Relaxed structures from a DFT study of the etch step (*N)2SiF2 + FNO(g) → (*N)SiF3 + *N(NO) (FNO breaking the Si-N back bond; once the site has reacted with 1 HF; the site also has a dative bond to *NH2) on β-Si3N4(0001) with 6.0 NH2 and 6.0 NH per nm²

They can include metastable forms and reference structures, such as a clean host or a free molecule. Learned potentials proposed many of the starting structures, and made any amorphous part.

A slab (F3H44N69OSi45), relaxed in r2SCAN+rVV10 with the first 60 atoms held:
162
Lattice="13.1581 0 0 -6.5791 11.3953 0 0 0 25" pbc="T T F"
H 10.907 0.976 6
H 6.859 1.361 6
H 1.971 1.461 6
H 4.328 4.775 6
H 0.28 5.159 6
H 8.55 5.26 6
H -2.251 8.573 6
H 6.859 8.958 6
H 1.971 9.058 6
H 4.546 1.866 6.36
H -0.657 2.727 6.36
H 9.269 3.005 6.359
H -2.033 5.664 6.36
H 5.922 6.525 6.36
H 2.689 6.803 6.359
H 4.546 9.463 6.36
H -0.657 10.323 6.36
H -3.89 10.602 6.359
N 8.772 0 7.197
Si 10.487 0.212 7.197
Si 7.731 1.379 7.197
Si 1.52 2.207 7.197
N -0.203 2.392 7.197
N 4.609 2.426 7.197
N 8.752 2.779 7.197
N 2.193 3.798 7.197
Si 3.908 4.011 7.197
Si 1.152 5.177 7.197
Si 8.099 6.006 7.197
N -1.97 6.225 7.197
N 6.376 6.191 7.197
N 2.173 6.577 7.197
N -4.386 7.597 7.197
Si -2.672 7.809 7.197
Si 7.731 8.975 7.197
Si 1.52 9.804 7.197
N -0.203 9.989 7.197
N 4.609 10.023 7.197
N -4.406 10.375 7.197
N 4.386 0 8.649
N 10.985 1.02 8.649
N 1.97 1.372 8.649
N 6.783 1.406 8.649
Si 5.059 1.591 8.649
Si -1.152 2.42 8.649
Si 9.251 3.586 8.649
N -2.193 3.799 8.649
N 4.406 4.818 8.649
N 0.203 5.205 8.649
N 8.549 5.171 8.649
Si -1.52 5.389 8.649
Si 5.427 6.218 8.649
Si 2.672 7.384 8.649
N 4.386 7.597 8.649
N -2.173 8.617 8.649
N 1.97 8.969 8.649
N 6.782 9.003 8.649
Si 5.059 9.188 8.649
Si -1.152 10.017 8.649
Si -3.908 11.183 8.649
Si 10.492 0.19 10.094
Si 7.743 1.374 10.093
Si 1.517 2.194 10.142
N -0.215 2.399 10.085
N 4.625 2.419 10.094
N 8.764 2.781 10.095
N 2.197 3.788 10.12
Si 3.911 4.001 10.097
Si 1.166 5.174 10.095
Si 8.086 6.014 10.097
N -1.95 6.221 10.094
N 6.362 6.192 10.093
N 2.174 6.588 10.094
N -4.383 7.6 10.119
Si -2.665 7.805 10.105
Si 7.741 8.991 10.101
Si 1.498 9.798 10.103
N -0.226 9.989 10.1
N 4.623 10.008 10.098
N -4.403 10.401 10.109
N 2.199 11.384 10.117
N 6.811 1.375 11.541
Si -1.202 2.419 11.483
Si 9.239 3.609 11.544
N 4.385 4.83 11.536
N 8.536 5.18 11.549
Si -1.489 5.395 11.547
Si 5.412 6.211 11.55
N 6.789 8.977 11.546
N 10.987 1.001 11.554
N 1.91 1.391 11.627
Si 5.097 1.599 11.551
N -2.198 3.811 11.627
N 0.227 5.165 11.554
Si 2.661 7.394 11.558
N -2.181 8.608 11.561
N 1.944 8.966 11.556
Si 5.079 9.178 11.559
Si -1.181 10.017 11.563
Si -3.933 11.225 11.583
N 4.377 0.021 11.664
N 4.379 7.599 11.656
N -0.209 2.418 12.941
N 4.731 2.548 12.922
N 8.744 2.725 12.918
N 6.413 6.186 12.938
N -1.99 6.264 12.922
N 2.156 6.52 12.942
N -0.168 10.01 12.946
N 4.589 10.053 12.947
N -4.471 10.311 12.93
Si 10.462 0.205 13.015
Si 7.726 1.358 13.011
Si 3.923 4.044 13.007
Si 1.173 5.131 13.014
Si 8.109 6.002 13.012
Si -2.686 7.822 13.034
Si 7.705 8.93 13.018
Si 1.527 9.796 13.018
N 2.185 11.387 13.146
N 2.222 3.767 13.166
N 8.77 7.581 13.153
Si 1.619 2.153 13.259
H -0.399 3.295 13.459
H -0.725 1.756 13.586
H 2.905 6.494 13.634
H 6.071 6.855 13.627
H 4.201 9.415 13.641
H -0.507 10.678 13.635
H 4.458 1.924 13.671
H -2.279 5.636 13.664
H 9.113 3.132 13.767
H -3.994 10.597 13.77
F 2.783 1.192 13.971
N 11.108 0.999 14.409
N 0.14 4.993 14.388
N 4.296 4.951 14.431
N 6.736 8.816 14.44
N 2.105 8.987 14.427
N 6.787 1.31 14.461
N 8.623 5.165 14.452
N -2.191 8.499 14.533
H 5.259 5.169 14.635
H -0.457 5.763 14.647
H 1.782 8.05 14.615
H -1.253 8.873 14.572
H 6.202 2.099 14.689
H 6.156 9.596 14.709
H 7.988 4.463 14.811
H 10.59 1.738 14.861
F 1.003 2.152 14.879
H -2.831 9.099 15.029
H 11.597 0.447 15.106
H 0.532 4.513 15.186
H 8.876 5.798 15.199
H 7.236 8.468 15.247
H 7.284 0.967 15.271
H 3.786 4.668 15.255
H 2.14 9.548 15.266
O -4.673 11.236 16.319
F 6.23 11.115 16.488
N 1.082 0.486 16.699

A slab (F3H44N69OSi45), relaxed in r2SCAN+rVV10 with the first 60 atoms held:
162
Lattice="13.1581 0 0 -6.5791 11.3953 0 0 0 25" pbc="T T F"
H 10.907 0.976 6
H 6.859 1.361 6
H 1.971 1.461 6
H 4.328 4.775 6
H 0.28 5.159 6
H 8.55 5.26 6
H -2.251 8.573 6
H 6.859 8.958 6
H 1.971 9.058 6
H 4.546 1.866 6.36
H -0.657 2.727 6.36
H 9.269 3.005 6.359
H -2.033 5.664 6.36
H 5.922 6.525 6.36
H 2.689 6.803 6.359
H 4.546 9.463 6.36
H -0.657 10.323 6.36
H -3.89 10.602 6.359
N 8.772 0 7.197
Si 10.487 0.212 7.197
Si 7.731 1.379 7.197
Si 1.52 2.207 7.197
N -0.203 2.392 7.197
N 4.609 2.426 7.197
N 8.752 2.779 7.197
N 2.193 3.798 7.197
Si 3.908 4.011 7.197
Si 1.152 5.177 7.197
Si 8.099 6.006 7.197
N -1.97 6.225 7.197
N 6.376 6.191 7.197
N 2.173 6.577 7.197
N -4.386 7.597 7.197
Si -2.672 7.809 7.197
Si 7.731 8.975 7.197
Si 1.52 9.804 7.197
N -0.203 9.989 7.197
N 4.609 10.023 7.197
N -4.406 10.375 7.197
N 4.386 0 8.649
N 10.985 1.02 8.649
N 1.97 1.372 8.649
N 6.783 1.406 8.649
Si 5.059 1.591 8.649
Si -1.152 2.42 8.649
Si 9.251 3.586 8.649
N -2.193 3.799 8.649
N 4.406 4.818 8.649
N 0.203 5.205 8.649
N 8.549 5.171 8.649
Si -1.52 5.389 8.649
Si 5.427 6.218 8.649
Si 2.672 7.384 8.649
N 4.386 7.597 8.649
N -2.173 8.617 8.649
N 1.97 8.969 8.649
N 6.782 9.003 8.649
Si 5.059 9.188 8.649
Si -1.152 10.017 8.649
Si -3.908 11.183 8.649
Si 10.492 0.191 10.093
Si 7.742 1.373 10.095
Si 1.516 2.194 10.14
N -0.215 2.399 10.085
N 4.626 2.421 10.094
N 8.766 2.781 10.096
N 2.196 3.788 10.119
Si 3.911 4.002 10.097
Si 1.166 5.174 10.096
Si 8.086 6.014 10.098
N -1.949 6.221 10.095
N 6.363 6.194 10.09
N 2.171 6.589 10.094
N -4.383 7.6 10.12
Si -2.664 7.806 10.106
Si 7.74 8.991 10.101
Si 1.498 9.797 10.102
N -0.225 9.989 10.099
N 4.623 10.01 10.098
N -4.401 10.399 10.109
N 2.2 11.383 10.118
N 6.812 1.373 11.543
Si -1.199 2.422 11.485
Si 9.239 3.608 11.546
N 4.382 4.838 11.53
Si -1.488 5.395 11.548
Si 5.411 6.214 11.544
N 6.787 8.98 11.546
N 10.989 1.002 11.555
N 1.91 1.389 11.621
Si 5.099 1.604 11.554
N -2.197 3.812 11.629
N 0.228 5.162 11.556
N 8.537 5.181 11.55
Si 2.659 7.39 11.559
N -2.181 8.609 11.56
N 1.942 8.964 11.557
Si 5.076 9.178 11.556
Si -1.182 10.019 11.561
Si -3.929 11.225 11.582
N 4.38 0.025 11.659
N 4.377 7.601 11.653
N -0.202 2.42 12.941
N 4.751 2.563 12.921
N 8.748 2.723 12.923
N 6.417 6.198 12.928
N -1.989 6.264 12.925
N 2.161 6.516 12.946
N -0.174 10.012 12.947
N 4.573 10.047 12.949
N -4.469 10.312 12.93
Si 10.45 0.204 13.005
Si 7.718 1.364 13.02
Si 3.931 4.053 13.008
Si 1.18 5.125 13.014
Si 8.109 6.006 13.012
Si -2.683 7.824 13.035
Si 7.709 8.931 13.014
Si 1.52 9.797 13.014
N 2.178 11.388 13.146
N 2.23 3.762 13.168
N 8.773 7.584 13.157
Si 1.636 2.145 13.253
H -0.39 3.294 13.466
H -0.699 1.75 13.58
H 2.919 6.467 13.629
H 6.072 6.861 13.622
H 4.124 9.407 13.607
H -0.509 10.687 13.631
H 4.513 1.96 13.698
H -2.279 5.636 13.667
H 9.083 3.157 13.773
H -4.057 10.648 13.786
F 2.825 1.191 13.934
N 11.107 0.984 14.413
N 0.143 4.982 14.389
N 4.305 4.985 14.417
N 6.727 8.831 14.43
N 2.106 8.985 14.421
N 6.791 1.298 14.47
N 8.61 5.165 14.455
N -2.178 8.491 14.537
H 5.285 5.183 14.559
H -0.453 5.756 14.642
H 1.807 8.034 14.58
H -1.229 8.839 14.557
H 6.05 9.558 14.598
H 6.163 2.033 14.756
H 7.956 4.482 14.817
H 10.593 1.719 14.875
F 1.026 2.088 14.863
H -2.789 9.154 14.99
H 11.552 0.39 15.096
H 0.561 4.537 15.194
H 8.87 5.8 15.198
H 7.251 0.879 15.265
H 3.921 4.556 15.25
H 7.207 8.554 15.273
H 2.075 9.53 15.271
F 4.335 2.479 16.23
O 2.909 0.803 16.691
N 2.9 1.918 16.71

A slab (F3H44N69OSi45), relaxed in r2SCAN+rVV10 with the first 60 atoms held:
162
Lattice="13.1581 0 0 -6.5791 11.3953 0 0 0 25" pbc="T T F"
H 10.907 0.976 6
H 6.859 1.361 6
H 1.971 1.461 6
H 4.328 4.775 6
H 0.28 5.159 6
H 8.55 5.26 6
H -2.251 8.573 6
H 6.859 8.958 6
H 1.971 9.058 6
H 4.546 1.866 6.36
H -0.657 2.727 6.36
H 9.269 3.005 6.359
H -2.033 5.664 6.36
H 5.922 6.525 6.36
H 2.689 6.803 6.359
H 4.546 9.463 6.36
H -0.657 10.323 6.36
H -3.89 10.602 6.359
N 8.772 0 7.197
Si 10.487 0.212 7.197
Si 7.731 1.379 7.197
Si 1.52 2.207 7.197
N -0.203 2.392 7.197
N 4.609 2.426 7.197
N 8.752 2.779 7.197
N 2.193 3.798 7.197
Si 3.908 4.011 7.197
Si 1.152 5.177 7.197
Si 8.099 6.006 7.197
N -1.97 6.225 7.197
N 6.376 6.191 7.197
N 2.173 6.577 7.197
N -4.386 7.597 7.197
Si -2.672 7.809 7.197
Si 7.731 8.975 7.197
Si 1.52 9.804 7.197
N -0.203 9.989 7.197
N 4.609 10.023 7.197
N -4.406 10.375 7.197
N 4.386 0 8.649
N 10.985 1.02 8.649
N 1.97 1.372 8.649
N 6.783 1.406 8.649
Si 5.059 1.591 8.649
Si -1.152 2.42 8.649
Si 9.251 3.586 8.649
N -2.193 3.799 8.649
N 4.406 4.818 8.649
N 0.203 5.205 8.649
N 8.549 5.171 8.649
Si -1.52 5.389 8.649
Si 5.427 6.218 8.649
Si 2.672 7.384 8.649
N 4.386 7.597 8.649
N -2.173 8.617 8.649
N 1.97 8.969 8.649
N 6.782 9.003 8.649
Si 5.059 9.188 8.649
Si -1.152 10.017 8.649
Si -3.908 11.183 8.649
Si 10.493 0.19 10.095
Si 7.744 1.373 10.093
Si 1.515 2.192 10.143
N -0.216 2.4 10.086
N 4.625 2.419 10.094
N 8.764 2.781 10.093
N 2.195 3.788 10.122
Si 3.91 4 10.097
Si 1.165 5.174 10.096
Si 8.085 6.015 10.097
N -1.951 6.218 10.095
N 6.362 6.192 10.092
N 2.173 6.588 10.094
N -4.383 7.6 10.125
Si -2.664 7.804 10.103
Si 7.742 8.994 10.103
Si 1.499 9.797 10.103
N -0.224 9.99 10.099
N 4.624 10.008 10.098
N -4.402 10.401 10.106
N 2.2 11.384 10.118
N 6.811 1.377 11.542
Si -1.201 2.416 11.486
Si 9.238 3.607 11.541
N 4.386 4.829 11.536
N 8.534 5.178 11.548
Si 5.411 6.21 11.548
N 6.792 8.984 11.549
N 10.988 0.998 11.557
N 1.905 1.385 11.625
Si 5.096 1.598 11.551
N -2.199 3.809 11.633
N 0.225 5.168 11.555
Si -1.491 5.395 11.552
Si 2.66 7.392 11.558
N -2.175 8.607 11.557
N 1.944 8.965 11.556
Si 5.08 9.176 11.558
Si -1.178 10.02 11.561
Si -3.935 11.221 11.586
N 4.377 0.02 11.661
N 4.378 7.598 11.653
N -0.208 2.415 12.942
N 4.734 2.546 12.924
N 8.743 2.72 12.915
N 6.412 6.193 12.934
N -2.002 6.259 12.933
N 2.159 6.516 12.942
N -0.168 10.004 12.943
N 4.585 10.046 12.946
N -4.452 10.3 12.933
Si 10.463 0.199 13.018
Si 7.724 1.352 13.013
Si 3.924 4.041 13.007
Si 1.177 5.125 13.012
Si 8.105 5.997 13.01
Si -2.685 7.831 13.021
Si 7.71 8.93 13.021
Si 1.526 9.793 13.019
N 2.224 3.762 13.165
N 8.774 7.573 13.176
N 2.186 11.384 13.15
Si 1.623 2.143 13.262
H -0.391 3.295 13.459
H -0.724 1.759 13.588
H -2.369 5.621 13.633
H 2.912 6.484 13.629
H 6.075 6.869 13.62
H 4.194 9.408 13.638
H -0.526 10.643 13.648
H 4.452 1.919 13.667
H 9.22 3.037 13.748
H -3.801 10.396 13.704
F 2.79 1.19 13.961
N 11.11 0.983 14.418
N 0.138 4.981 14.38
N 4.298 4.951 14.428
N 8.622 5.148 14.444
N -2.248 8.704 14.444
N 6.719 8.804 14.43
N 2.101 8.983 14.427
N 6.789 1.307 14.463
H 5.263 5.168 14.626
H -0.498 5.729 14.608
H 1.793 8.041 14.612
H -1.267 8.875 14.609
H 6.196 2.088 14.696
H 8.051 4.357 14.711
H 6.134 9.588 14.678
H 10.585 1.694 14.904
F 1.005 2.141 14.877
H 11.636 0.432 15.089
H 0.523 4.517 15.19
H 8.711 5.771 15.237
H 7.231 8.503 15.249
H 7.272 0.944 15.272
H 3.798 4.658 15.256
H -2.72 8.407 15.286
H 2.153 9.539 15.268
O -4.651 11.121 16.168
F 6.25 11.098 16.464
N 1.163 0.395 16.618

A slab (F3H44N69OSi45), relaxed in r2SCAN+rVV10 with the first 60 atoms held:
162
Lattice="13.1581 0 0 -6.5791 11.3953 0 0 0 25" pbc="T T F"
H 10.907 0.976 6
H 6.859 1.361 6
H 1.971 1.461 6
H 4.328 4.775 6
H 0.28 5.159 6
H 8.55 5.26 6
H -2.251 8.573 6
H 6.859 8.958 6
H 1.971 9.058 6
H 4.546 1.866 6.36
H -0.657 2.727 6.36
H 9.269 3.005 6.359
H -2.033 5.664 6.36
H 5.922 6.525 6.36
H 2.689 6.803 6.359
H 4.546 9.463 6.36
H -0.657 10.323 6.36
H -3.89 10.602 6.359
N 8.772 0 7.197
Si 10.487 0.212 7.197
Si 7.731 1.379 7.197
Si 1.52 2.207 7.197
N -0.203 2.392 7.197
N 4.609 2.426 7.197
N 8.752 2.779 7.197
N 2.193 3.798 7.197
Si 3.908 4.011 7.197
Si 1.152 5.177 7.197
Si 8.099 6.006 7.197
N -1.97 6.225 7.197
N 6.376 6.191 7.197
N 2.173 6.577 7.197
N -4.386 7.597 7.197
Si -2.672 7.809 7.197
Si 7.731 8.975 7.197
Si 1.52 9.804 7.197
N -0.203 9.989 7.197
N 4.609 10.023 7.197
N -4.406 10.375 7.197
N 4.386 0 8.649
N 10.985 1.02 8.649
N 1.97 1.372 8.649
N 6.783 1.406 8.649
Si 5.059 1.591 8.649
Si -1.152 2.42 8.649
Si 9.251 3.586 8.649
N -2.193 3.799 8.649
N 4.406 4.818 8.649
N 0.203 5.205 8.649
N 8.549 5.171 8.649
Si -1.52 5.389 8.649
Si 5.427 6.218 8.649
Si 2.672 7.384 8.649
N 4.386 7.597 8.649
N -2.173 8.617 8.649
N 1.97 8.969 8.649
N 6.782 9.003 8.649
Si 5.059 9.188 8.649
Si -1.152 10.017 8.649
Si -3.908 11.183 8.649
Si 10.505 0.195 10.106
Si 7.747 1.378 10.094
Si 1.514 2.192 10.137
N -0.219 2.404 10.102
N 4.624 2.423 10.088
N 8.76 2.786 10.091
N 2.189 3.785 10.128
Si 3.906 4.002 10.1
Si 1.158 5.177 10.099
Si 8.073 6.011 10.098
N -1.96 6.226 10.083
N 6.347 6.179 10.102
N 2.174 6.586 10.091
N 8.768 7.595 10.116
Si -2.672 7.808 10.1
Si 7.738 8.984 10.099
Si 1.508 9.799 10.104
N -0.215 9.99 10.093
N 4.627 10.009 10.1
N -4.387 10.38 10.099
N 2.209 11.389 10.132
N 6.818 1.401 11.546
Si 5.103 1.603 11.54
Si -1.223 2.456 11.498
Si 9.215 3.62 11.542
N 0.208 5.19 11.55
Si -1.509 5.418 11.542
N -2.179 8.61 11.549
N 4.402 0.024 11.628
N 11.013 1.005 11.576
N 1.908 1.344 11.609
N 10.929 3.836 11.608
N 4.356 4.807 11.56
N 8.505 5.181 11.552
Si 5.396 6.186 11.567
Si 2.666 7.388 11.555
N 1.952 8.965 11.557
N 6.799 8.995 11.551
Si 5.085 9.169 11.556
Si -1.168 10.01 11.553
Si -3.893 11.186 11.562
N 4.383 7.59 11.651
N 4.67 2.508 12.912
N 8.744 2.731 12.923
N -2.012 6.276 12.921
N 2.177 6.492 12.927
N -0.154 10.019 12.932
N 4.576 10.037 12.937
N -4.322 10.262 12.929
Si 10.477 0.197 13.03
Si 7.729 1.361 13.015
N -0.277 2.609 12.997
Si 3.833 3.989 13.015
Si 1.157 5.13 13.012
Si 8.097 6.007 13.021
N 6.397 6.183 12.956
Si -2.698 7.841 13.032
Si 7.735 8.959 13.014
Si 1.537 9.799 13.018
N 8.757 7.586 13.143
Si 1.497 2.019 13.181
N 2.117 3.7 13.174
N 2.197 11.394 13.175
H -0.408 3.558 13.386
H 4.391 1.872 13.647
H -2.37 5.645 13.633
H 2.922 6.457 13.623
H 6.05 6.848 13.646
H 4.179 9.403 13.629
H -0.513 10.658 13.638
H -0.849 2.062 13.667
H 9.357 2.924 13.705
H -4.251 10.806 13.779
F 0.66 0.732 13.946
F 2.691 1.539 14.284
N 6.762 1.309 14.447
N 4.232 4.895 14.435
N 0.128 5.089 14.392
N 8.666 5.186 14.437
N 6.761 8.922 14.436
N 2.1 8.967 14.42
N 11.03 1.008 14.461
N -2.171 8.498 14.534
H 5.208 5.089 14.608
H -0.502 5.851 14.588
H 1.789 8.019 14.572
H -1.18 8.7 14.558
H 6.138 9.699 14.596
H 6.165 2.095 14.655
H 8.18 4.349 14.724
H -2.666 9.323 14.846
H 11.878 0.674 14.899
H 10.348 1.273 15.154
H 0.47 4.623 15.22
H 8.813 5.803 15.225
H 7.234 0.969 15.273
H 3.756 4.588 15.272
H 7.265 8.669 15.275
H 2.093 9.503 15.276
F 0.535 2.649 16.166
N 1.671 1.622 16.635
O 1.248 0.588 16.67

A slab (F3H44N69OSi45), relaxed in r2SCAN+rVV10 with the first 60 atoms held:
162
Lattice="13.1581 0 0 -6.5791 11.3953 0 0 0 25" pbc="T T F"
H 10.907 0.976 6
H 6.859 1.361 6
H 1.971 1.461 6
H 4.328 4.775 6
H 0.28 5.159 6
H 8.55 5.26 6
H -2.251 8.573 6
H 6.859 8.958 6
H 1.971 9.058 6
H 4.546 1.866 6.36
H -0.657 2.727 6.36
H 9.269 3.005 6.359
H -2.033 5.664 6.36
H 5.922 6.525 6.36
H 2.689 6.803 6.359
H 4.546 9.463 6.36
H -0.657 10.323 6.36
H -3.89 10.602 6.359
N 8.772 0 7.197
Si 10.487 0.212 7.197
Si 7.731 1.379 7.197
Si 1.52 2.207 7.197
N -0.203 2.392 7.197
N 4.609 2.426 7.197
N 8.752 2.779 7.197
N 2.193 3.798 7.197
Si 3.908 4.011 7.197
Si 1.152 5.177 7.197
Si 8.099 6.006 7.197
N -1.97 6.225 7.197
N 6.376 6.191 7.197
N 2.173 6.577 7.197
N -4.386 7.597 7.197
Si -2.672 7.809 7.197
Si 7.731 8.975 7.197
Si 1.52 9.804 7.197
N -0.203 9.989 7.197
N 4.609 10.023 7.197
N -4.406 10.375 7.197
N 4.386 0 8.649
N 10.985 1.02 8.649
N 1.97 1.372 8.649
N 6.783 1.406 8.649
Si 5.059 1.591 8.649
Si -1.152 2.42 8.649
Si 9.251 3.586 8.649
N -2.193 3.799 8.649
N 4.406 4.818 8.649
N 0.203 5.205 8.649
N 8.549 5.171 8.649
Si -1.52 5.389 8.649
Si 5.427 6.218 8.649
Si 2.672 7.384 8.649
N 4.386 7.597 8.649
N -2.173 8.617 8.649
N 1.97 8.969 8.649
N 6.782 9.003 8.649
Si 5.059 9.188 8.649
Si -1.152 10.017 8.649
Si -3.908 11.183 8.649
N 8.754 0.016 10.119
Si 10.471 0.215 10.101
Si 7.725 1.41 10.11
N -0.223 2.401 10.112
N 4.609 2.42 10.089
N 8.756 2.808 10.103
Si 3.909 4.005 10.123
Si 1.162 5.184 10.126
Si 8.086 5.993 10.098
N -1.935 6.215 10.103
N 6.364 6.177 10.083
N 2.176 6.594 10.097
N 8.781 7.571 10.12
Si -2.664 7.796 10.096
Si 7.738 8.946 10.087
Si 1.507 9.821 10.091
N -0.213 9.987 10.084
N 4.619 10.034 10.089
N -4.344 10.304 10.054
Si 1.517 2.169 10.153
N 2.187 3.787 10.199
Si -3.826 11.168 11.44
N 1.96 1.265 11.519
Si -1.206 2.397 11.53
Si 5.422 6.242 11.539
Si 2.682 7.448 11.527
N -2.183 8.631 11.541
N 6.788 8.937 11.524
N 1.946 9.002 11.544
Si -1.135 10.002 11.546
N 10.866 1.073 11.555
N 6.773 1.467 11.561
Si 5.049 1.617 11.564
Si 9.245 3.607 11.572
N 4.404 4.832 11.578
N 0.24 5.228 11.621
N 8.555 5.188 11.554
Si -1.497 5.4 11.575
N 4.391 7.624 11.614
Si 5.076 9.214 11.554
N -2.15 11.392 11.637
N -2.179 3.809 11.689
F 13.079 0.013 12.104
H 0.641 3.093 12.813
N -0.044 2.347 12.922
N 4.468 2.476 12.922
N -2.048 6.29 12.918
N 6.466 6.29 12.881
N 2.207 6.63 12.935
N -0.166 9.993 12.941
N 4.481 10.048 12.924
N -4.514 10.463 12.92
Si 10.418 0.238 13.018
Si 1.035 0.778 13.048
Si 7.681 1.394 13.033
N 8.719 2.759 12.962
Si 8.146 6.062 12.993
Si -2.673 7.873 13.014
Si 7.681 8.966 12.992
Si 1.527 9.817 13.022
Si 4.011 4.102 13.103
Si 1.088 5.388 13.135
N 8.718 0.026 13.173
N -4.37 7.666 13.153
H 3.908 1.873 13.521
H 9.471 2.74 13.647
N 2.253 4.107 13.637
H -2.441 5.666 13.621
H 2.954 6.614 13.627
H 6.116 6.952 13.575
H 4.042 9.409 13.585
H -3.795 10.446 13.648
H -0.509 10.684 13.61
H -0.551 2.556 13.783
F 2.233 1.326 14.032
F 0.238 0.288 14.439
N 10.862 1.167 14.415
N 6.656 1.303 14.41
N 4.63 5.024 14.412
H 5.616 5.233 14.386
N 8.683 5.249 14.419
N -2.265 8.781 14.416
N 6.69 8.866 14.39
N 2.086 9.022 14.449
H 5.916 1.98 14.535
N 0.066 5.434 14.483
H 6.076 9.654 14.546
H 8.346 4.307 14.561
H -0.694 6.085 14.556
H -1.3 9.006 14.605
H 1.743 8.1 14.668
H 11.761 0.936 14.822
N 2.003 3.684 14.905
H 10.153 1.144 15.135
H 7.216 8.675 15.233
H 7.08 1.032 15.284
H 4.355 4.653 15.31
H 0.357 4.983 15.334
H 8.616 5.792 15.268
H -2.771 8.543 15.256
H 2.111 9.61 15.27
O 2.942 3.206 15.52

A slab (F3H44N69OSi45), relaxed in r2SCAN+rVV10 with the first 60 atoms held:
162
Lattice="13.1581 0 0 -6.5791 11.3953 0 0 0 25" pbc="T T F"
H 10.907 0.976 6
H 6.859 1.361 6
H 1.971 1.461 6
H 4.328 4.775 6
H 0.28 5.159 6
H 8.55 5.26 6
H -2.251 8.573 6
H 6.859 8.958 6
H 1.971 9.058 6
H 4.546 1.866 6.36
H -0.657 2.727 6.36
H 9.268 3.005 6.359
H -2.033 5.664 6.36
H 5.922 6.525 6.36
H 2.69 6.803 6.359
H 4.546 9.463 6.36
H -0.657 10.323 6.36
H -3.89 10.602 6.359
N 8.772 0 7.197
Si 10.487 0.212 7.197
Si 7.731 1.378 7.197
Si 1.52 2.207 7.197
N -0.203 2.392 7.197
N 4.609 2.426 7.197
N 8.752 2.779 7.197
N 2.193 3.798 7.197
Si 3.908 4.011 7.197
Si 1.152 5.177 7.197
Si 8.099 6.006 7.197
N -1.97 6.225 7.197
N 6.376 6.19 7.197
N 2.173 6.577 7.197
N -4.386 7.597 7.197
Si -2.672 7.809 7.197
Si 7.731 8.975 7.197
Si 1.52 9.804 7.197
N -0.203 9.989 7.197
N 4.609 10.023 7.197
N -4.406 10.375 7.197
N 4.386 0 8.649
N 10.985 1.02 8.649
N 1.97 1.372 8.649
N 6.782 1.406 8.649
Si 5.059 1.591 8.649
Si -1.152 2.42 8.649
Si 9.251 3.586 8.649
N -2.193 3.798 8.649
N 4.406 4.818 8.649
N 0.203 5.205 8.649
N 8.549 5.171 8.649
Si -1.52 5.39 8.649
Si 5.427 6.218 8.649
Si 2.672 7.384 8.649
N 4.386 7.597 8.649
N -2.173 8.617 8.649
N 1.97 8.969 8.649
N 6.782 9.003 8.649
Si 5.059 9.188 8.649
Si -1.152 10.017 8.649
Si -3.908 11.183 8.649
N 8.754 0.019 10.12
Si 10.472 0.217 10.102
Si 7.724 1.412 10.111
N -0.223 2.4 10.114
N 4.607 2.421 10.087
N 8.757 2.809 10.104
Si 3.905 4.006 10.12
Si 1.159 5.185 10.131
Si 8.086 5.991 10.1
N -1.94 6.214 10.103
N 6.364 6.174 10.085
N 2.177 6.592 10.093
N 8.78 7.569 10.12
Si -2.666 7.796 10.096
Si 7.738 8.944 10.087
Si 1.507 9.823 10.09
N -0.214 9.986 10.085
N 4.621 10.037 10.088
N -4.344 10.301 10.052
Si 1.516 2.166 10.155
N 2.183 3.786 10.203
Si -3.825 11.161 11.44
N 1.963 1.259 11.521
Si -1.201 2.395 11.535
Si 5.423 6.24 11.542
Si 2.695 7.453 11.511
N -2.188 8.628 11.543
N 6.789 8.934 11.524
N 1.952 9.004 11.54
Si -1.136 9.999 11.547
N 10.869 1.071 11.558
N 6.769 1.468 11.562
Si 5.044 1.619 11.564
Si 9.246 3.605 11.575
N 4.393 4.839 11.571
N 0.236 5.244 11.629
N 8.553 5.185 11.558
Si -1.501 5.402 11.576
N 4.402 7.628 11.603
Si 5.08 9.216 11.552
N -2.149 11.391 11.639
N -2.176 3.808 11.694
F 13.082 0.011 12.115
H 0.653 3.099 12.814
N -0.03 2.347 12.923
N 4.444 2.485 12.911
N -2.058 6.285 12.921
N 6.449 6.254 12.899
N 2.238 6.628 12.907
N -0.164 9.986 12.94
N 4.482 10.045 12.924
N -4.512 10.452 12.918
Si 10.42 0.235 13.021
Si 7.682 1.389 13.032
N 8.72 2.754 12.963
Si 8.134 6.05 13.001
Si -2.686 7.867 13.013
Si 7.675 8.959 12.995
Si 1.53 9.81 13.023
Si 1.046 0.773 13.053
Si 3.975 4.113 13.085
Si 1.089 5.431 13.146
N 8.719 0.021 13.177
N -4.382 7.655 13.155
H 3.872 1.877 13.494
H 9.475 2.729 13.646
N 2.221 4.106 13.614
H -2.443 5.666 13.633
H 2.941 6.673 13.639
H 6.082 6.882 13.613
H 4.048 9.403 13.585
H -3.793 10.432 13.645
H -0.506 10.676 13.61
H -0.524 2.541 13.795
F 2.269 1.29 14.04
F 0.252 0.296 14.446
N 10.866 1.165 14.416
N 6.646 1.303 14.401
N 4.589 4.96 14.449
N 8.681 5.242 14.427
H -0.586 6.374 14.449
N -2.273 8.776 14.414
N 6.686 8.867 14.394
N 2.078 9.004 14.448
H 5.903 1.98 14.507
H 5.587 5.08 14.517
H 8.353 4.298 14.574
N 0.203 5.755 14.558
H -1.309 9.006 14.597
H 6.078 9.658 14.553
H 1.7 8.098 14.685
H 11.769 0.943 14.821
N 2.222 3.543 14.855
H 10.162 1.137 15.141
H 0.013 4.998 15.196
H 7.213 8.671 15.235
H 7.06 1.044 15.283
H 4.189 4.632 15.319
H 8.624 5.787 15.275
H -2.77 8.531 15.258
H 2.121 9.599 15.264
O 1.146 3.402 15.41
